Relaxed crystal structures

Si32C32O (Cm), no spin, relaxed in r2SCAN:
{"group": "Im", "cell": {"a": 10.113, "b": 12.299, "c": 10.794, "beta": 90.72}, "sites": [["O", "2a", 0.265, 0, 0.1918], ["Si", "2a", 0.2665, 0, 0.0446], ["Si", "2a", 0.7499, 0, 0.0837], ["Si", "2a", 0.2488, 0, 0.5859], ["Si", "2a", 0.7488, 0, 0.5844], ["Si", "2a", 0.9925, 0, 0.2567], ["Si", "2a", 0.4895, 0, 0.2441], ["Si", "2a", 0, 0, 0.7496], ["Si", "2a", 0.4997, 0, 0.7485], ["C", "2a", 0.1749, 0, 0.2901], ["C", "2a", 0.6834, 0, 0.2492], ["C", "2a", 0.1883, 0, 0.7497], ["C", "2a", 0.6877, 0, 0.7496], ["C", "2a", 0.4513, 0, 0.0662], ["C", "2a", 0.9413, 0, 0.0857], ["C", "2a", 0.4368, 0, 0.5833], ["C", "2a", 0.9368, 0, 0.5843], ["Si", "4b", 0.0006, 0.1245, -0.0014], ["Si", "4b", 0.5058, 0.1269, -0.006], ["Si", "4b", -0.0024, 0.1262, 0.5028], ["Si", "4b", 0.4995, 0.1249, 0.5005], ["Si", "4b", 0.2466, 0.1295, 0.3487], ["Si", "4b", 0.7462, 0.1241, 0.3355], ["Si", "4b", 0.2498, 0.1284, 0.8277], ["Si", "4b", 0.7509, 0.1255, 0.832], ["C", "4b", 0.1882, 0.127, 0.9908], ["C", "4b", 0.6921, 0.1257, -0.0027], ["C", "4b", 0.1856, 0.1287, 0.5101], ["C", "4b", 0.687, 0.1255, 0.5018], ["C", "4b", 0.4344, 0.125, 0.3353], ["C", "4b", 0.9336, 0.1261, 0.3364], ["C", "4b", 0.4384, 0.1265, 0.8297], ["C", "4b", 0.9381, 0.1249, 0.8323], ["Si", "4b", 0.2502, 0.2474, 0.0835], ["Si", "4b", 0.7508, 0.2472, 0.0866], ["Si", "4b", -0.0005, 0.2482, 0.2491], ["Si", "4b", 0.4981, 0.2485, 0.25], ["C", "4b", 0.1873, 0.2473, 0.2502], ["C", "4b", 0.6861, 0.2466, 0.2491], ["C", "4b", 0.4375, 0.2476, 0.0835], ["C", "4b", 0.939, 0.2488, 0.0832]]}

SiC (P63mc), no spin, relaxed in r2SCAN:
{"group": "P6_3mc", "cell": {"a": 3.075, "c": 5.045}, "sites": [["Si", "2b", "1/3", "2/3", 0], ["C", "2b", "1/3", "2/3", 0.3759]]}

GaSi3C3N (Pm), relaxed in r2SCANh:
{"group": "Pm", "cell": {"a": 5.061, "b": 3.088, "c": 5.353, "beta": 90.24}, "sites": [["Ga", "1a", 0, 0, 0], ["Si", "1a", 0.4935, 0, 0.6674], ["Si", "1b", 0.5009, 0.5, 0.1737], ["Si", "1b", 0.9894, 0.5, 0.501], ["C", "1a", 0.396, 0, 0.0061], ["C", "1a", 0.8633, 0, 0.6516], ["C", "1b", 0.3641, 0.5, 0.5008], ["N", "1b", 0.8586, 0.5, 0.19]]}
